Relaxed structures from a DFT study of Al vacancy in ZrAl (Cmcm)

They can include metastable forms and reference structures, such as a clean host or a free molecule. Learned potentials proposed many of the starting structures, and made any amorphous part.

A periodic cell (Al47Zr48), relaxed in r2SCAN:
95
Lattice="-10.1082 0 8.5506 -10.1082 0 -8.5506 0 -10.9038 8.5506" pbc="T T T"
Zr -10.107 -1.742 -5.35
Zr -11.812 -3.71 -3.26
Al -10.109 -6.232 -3.198
Al -15.182 -0.771 -3.211
Al -11.785 -0.778 -3.203
Al -8.432 -0.781 -3.21
Al -5.045 -0.781 -3.21
Zr -8.395 -3.738 -3.119
Zr -11.82 -7.21 -1.069
Zr -8.419 -7.149 -1.069
Al -13.463 -4.666 -1.069
Al -10.218 -4.684 -1.069
Zr -16.847 -1.751 -1.069
Zr -10.079 -1.77 -1.069
Zr -3.398 -1.77 -1.069
Zr -13.499 -1.728 -1.069
Zr -6.738 -1.67 -1.069
Al -6.738 -6.203 1.049
Zr -8.395 -3.738 0.98
Zr -5.082 -3.738 0.98
Zr -10.111 -9.171 1.058
Al -13.49 -6.219 1.077
Al -10.109 -6.232 1.06
Zr -15.177 -3.71 1.06
Zr -11.812 -3.71 1.122
Al -18.511 -0.771 1.073
Al -15.182 -0.771 1.073
Al -11.785 -0.778 1.065
Al -8.432 -0.781 1.071
Al -5.045 -0.781 1.071
Al -1.692 -0.778 1.065
Al -11.792 -10.124 3.206
Al -8.421 -10.134 3.204
Zr -15.171 -7.202 3.209
Zr -11.793 -7.175 3.206
Zr -8.414 -7.202 3.203
Zr -5.063 -7.202 3.203
Al -16.847 -4.675 3.231
Al -13.544 -4.674 3.231
Al -10.041 -4.674 3.181
Al -6.739 -4.675 3.182
Al -3.436 -4.674 3.181
Zr -16.847 -1.756 3.227
Zr -6.738 -1.756 3.185
Zr -13.478 -1.742 3.201
Zr -10.107 -1.742 3.212
Zr -3.369 -1.742 3.212
Zr -10.108 -9.156 5.336
Zr -6.738 -9.179 5.349
Zr -3.369 -9.156 5.336
Zr -16.847 -9.136 5.343
Al -10.095 -6.219 5.335
Al -6.739 -6.232 5.341
Al -3.382 -6.219 5.335
Zr -11.773 -3.71 5.291
Al -11.8 -0.778 5.347
Al -8.403 -0.771 5.34
Zr -13.474 -9.171 5.354
Al -16.847 -6.203 5.363
Al -13.476 -6.232 5.352
Zr -15.19 -3.738 5.432
Zr -8.408 -3.71 5.352
Zr -5.069 -3.71 5.352
Al -18.515 -10.113 7.482
Al -15.178 -10.114 7.482
Al -11.773 -10.142 7.482
Al -8.438 -10.123 7.482
Al -5.038 -10.122 7.482
Al -1.704 -10.142 7.482
Zr -11.765 -7.21 7.482
Zr -8.429 -7.19 7.482
Zr -5.048 -7.19 7.481
Zr -15.166 -7.149 7.481
Al -13.366 -4.684 7.482
Al -10.122 -4.666 7.482
Al -6.739 -4.689 7.482
Zr -10.085 -1.728 7.482
Zr -13.474 -9.171 9.609
Zr -10.108 -9.156 9.627
Zr -6.738 -9.179 9.614
Zr -3.369 -9.156 9.627
Zr -16.847 -9.136 9.62
Al -13.476 -6.232 9.611
Al -10.095 -6.219 9.628
Al -6.739 -6.232 9.623
Zr -8.408 -3.71 9.611
Zr -11.773 -3.71 9.672
Al -15.164 -10.134 11.755
Al -11.792 -10.124 11.757
Al -8.421 -10.134 11.759
Al -5.056 -10.134 11.759
Zr -11.793 -7.175 11.757
Zr -8.414 -7.202 11.76
Al -10.041 -4.674 11.782
Zr -10.111 -9.171 13.905
